Relaxed crystal structures

FeCo2Ni (P4/mmm), relaxed in r2SCAN:
{"group": "P4/mmm", "cell": {"a": 3.484, "c": 3.609}, "sites": [["Fe", "1a", 0, 0, 0], ["Ni", "1c", 0.5, 0.5, 0], ["Co", "2e", 0, 0.5, 0.5]]}

Fe4Co3Ni (Im-3m), relaxed in r2SCAN:
{"group": "Im-3m", "cell": {"a": 5.675}, "sites": [["Ni", "2a", 0, 0, 0], ["Co", "6b", 0, 0.5, 0.5], ["Fe", "8c", 0.25, 0.25, 0.25]]}

FeCo6Ni (Fm-3m), relaxed in r2SCAN:
{"group": "Fm-3m", "cell": {"a": 7.04}, "sites": [["Fe", "4a", 0, 0, 0], ["Ni", "4b", 0.5, 0.5, 0.5], ["Co", "24d", 0, 0.25, 0.25]]}

FeCo3Ni4 (I4/mmm), relaxed in r2SCAN:
{"group": "I4/mmm", "cell": {"a": 4.899, "c": 7.182}, "sites": [["Fe", "2a", 0, 0, 0], ["Co", "2b", 0, 0, 0.5], ["Co", "4c", 0, 0.5, 0], ["Ni", "8f", 0.25, 0.25, 0.25]]}

FeCo2Ni3 (Cmmm), relaxed in r2SCAN:
{"group": "Cmmm", "cell": {"a": 3.438, "b": 10.51, "c": 3.592}, "sites": [["Fe", "2a", 0, 0, 0], ["Co", "4i", 0, 0.3311, 0], ["Ni", "2c", 0.5, 0, 0.5], ["Ni", "4j", 0, 0.1675, 0.5]]}

FeCo4Ni3 (I4/mmm), relaxed in r2SCAN:
{"group": "I4/mmm", "cell": {"a": 4.885, "c": 7.247}, "sites": [["Fe", "2a", 0, 0, 0], ["Ni", "2b", 0, 0, 0.5], ["Ni", "4c", 0, 0.5, 0], ["Co", "8f", 0.25, 0.25, 0.25]]}

FeCo3Ni4 (P4/mmm), relaxed in r2SCAN:
{"group": "P4/mmm", "cell": {"a": 3.461, "c": 7.183}, "sites": [["Fe", "1a", 0, 0, 0], ["Co", "1c", 0.5, 0.5, 0], ["Co", "1b", 0, 0, 0.5], ["Co", "1d", 0.5, 0.5, 0.5], ["Ni", "4i", 0, 0.5, 0.2525]]}

FeCo3Ni4 (Amm2), relaxed in r2SCAN:
{"group": "Amm2", "cell": {"a": 4.025, "b": 4.91, "c": 8.69}, "sites": [["Fe", "2a", 0, 0, 0], ["Co", "2a", 0, 0, 0.5013], ["Ni", "4d", 0, 0.251, 0.25], ["Co", "2b", 0.5, 0, 0.165], ["Co", "2b", 0.5, 0, 0.6613], ["Ni", "4e", 0.5, 0.2476, 0.4114]]}
